Relaxed surfaces of InAlSb2 (P-4m2)

Miller indices refer to the conventional cell with roughly a = 4.5 Å, c = 6.3 Å. A slab's termination, or an adsorbate's site, needn't be the most stable one. Unless it was free, the lattice is the bulk crystal's, which may come from another functional.

A (100) slab (4 Al, 4 In and 8 Sb atoms), relaxed in r2SCAN+rVV10 with the first 8 atoms held:
16
Lattice="4.476 0 0 0 6.3402 0 0 0 30.0059" pbc="T T F"
In 0 0 11.646
Sb 2.238 1.692 11.646
Al 2.238 3.17 13.884
Sb 0 4.648 13.884
In 0 0 16.122
Sb 2.238 1.692 16.122
Al 2.238 3.17 18.36
Sb 0 4.648 18.36
Sb 2.238 1.906 6.962
In 0 0.446 7.716
Al 2.238 3.109 9.351
Sb 0 4.595 9.421
Sb 2.238 1.637 20.554
In 0 6.262 20.699
Al 2.238 3.621 22.307
Sb 0 4.814 23.154

A (112) slab (7 Al, 7 In and 14 Sb atoms), relaxed in r2SCAN+rVV10:
28
Lattice="6.33 0 0 0 8.9591 0 0 0 27.9297" pbc="T T F"
Sb 4.739 2.155 6.878
Sb 4.517 6.832 7.062
In 5.948 4.523 7.749
Al 5.933 8.945 7.821
In 3.314 2.259 9.342
Al 3.276 6.729 9.431
Sb 1.701 8.9 9.428
Sb 1.699 4.565 9.603
Sb 4.84 6.662 11.627
In 0.086 0.033 11.74
Sb 4.801 2.331 11.769
Al 0.082 4.482 11.752
Sb 1.68 4.428 13.894
Sb 1.68 0.088 14.036
Al 3.249 2.258 13.965
In 3.281 6.737 13.965
Al 0.082 0.033 16.177
Sb 4.801 2.184 16.161
In 0.086 4.483 16.189
Sb 4.84 6.813 16.302
Sb 1.699 8.91 18.327
Sb 1.701 4.575 18.502
Al 3.276 6.746 18.498
In 3.314 2.256 18.588
Al 5.933 4.53 20.109
In 5.948 8.952 20.181
Sb 4.517 6.643 20.868
Sb 4.739 2.36 21.051

A (001) slab (4 Al, 4 In and 8 Sb atoms), relaxed in r2SCAN+rVV10:
16
Lattice="6.33 0 0 0 6.33 0 0 0 27.0203" pbc="T T F"
In 0 0 8.558
Sb 1.887 1.887 8.736
Sb 4.443 4.443 8.736
Al 3.165 0 10.308
Al 0 3.165 10.308
Sb 4.781 1.549 11.818
Sb 1.549 4.781 11.818
In 3.165 3.165 13.446
In 0 0 13.574
Sb 1.616 1.616 15.203
Sb 4.714 4.714 15.203
Al 3.165 0 16.713
Al 0 3.165 16.713
Sb 5.052 1.278 18.284
Sb 1.278 5.052 18.284
In 3.165 3.165 18.463

A (113) slab (14 Al, 14 In and 28 Sb atoms), relaxed in r2SCAN+rVV10 with the first 22 atoms held:
56
Lattice="11.8477 0 0 -3.382 12.1999 0 0 0 26.643" pbc="T T F"
Sb 8.526 0.721 11.213
Sb 6.835 6.821 11.213
Al 9.317 5.867 11.564
Al 7.626 11.967 11.564
Sb 0.796 1.863 11.914
Sb -0.895 7.963 11.914
In 3.393 0.941 12.443
In 1.702 7.04 12.443
Sb 5.144 3.068 12.971
Sb 3.453 9.168 12.971
Al 7.626 2.114 13.322
Al 5.935 8.214 13.322
Sb 9.262 4.21 13.672
Sb 7.571 10.31 13.672
In 0.011 3.287 14.2
In -1.68 9.387 14.2
Sb 1.762 5.415 14.729
Sb 0.071 11.515 14.729
Al 4.244 4.461 15.079
Al 2.553 10.561 15.079
Sb 7.571 0.457 15.43
Sb 5.88 6.557 15.43
Sb 1.764 2.52 7.508
Sb -0.498 7.355 7.921
In 11.255 1.029 8.054
Sb 6.026 3.206 8.091
Sb 3.795 9.397 8.103
Al 3.987 1.524 8.584
Al 2.057 7.45 8.74
In 8.695 2.313 8.784
Sb 10.392 4.871 9.331
In 6.23 8.775 9.296
Sb 8.369 10.641 9.313
Al -1.036 9.41 9.695
Al 0.892 3.6 9.818
Sb 0.671 11.549 10.115
Sb 2.692 5.471 10.307
In 5.349 4.506 10.529
In 3.363 10.76 10.605
In 6.71 11.573 16.049
In 8.468 5.488 16.107
Sb 0.035 1.492 16.348
Sb -1.477 7.618 16.526
Al 2.546 0.787 16.831
Al 1.071 6.71 16.948
Sb 3.866 3.093 17.347
In 5.276 8.489 17.347
Sb 2.524 9.038 17.331
In 6.757 1.807 17.87
Al -0.663 3.432 17.951
Al -2.279 9.642 18.026
Sb 8.607 3.985 18.546
Sb 7.018 10.252 18.564
In 1.84 11.581 18.616
Sb 1.626 4.677 18.719
Sb -0.947 11.63 19.15
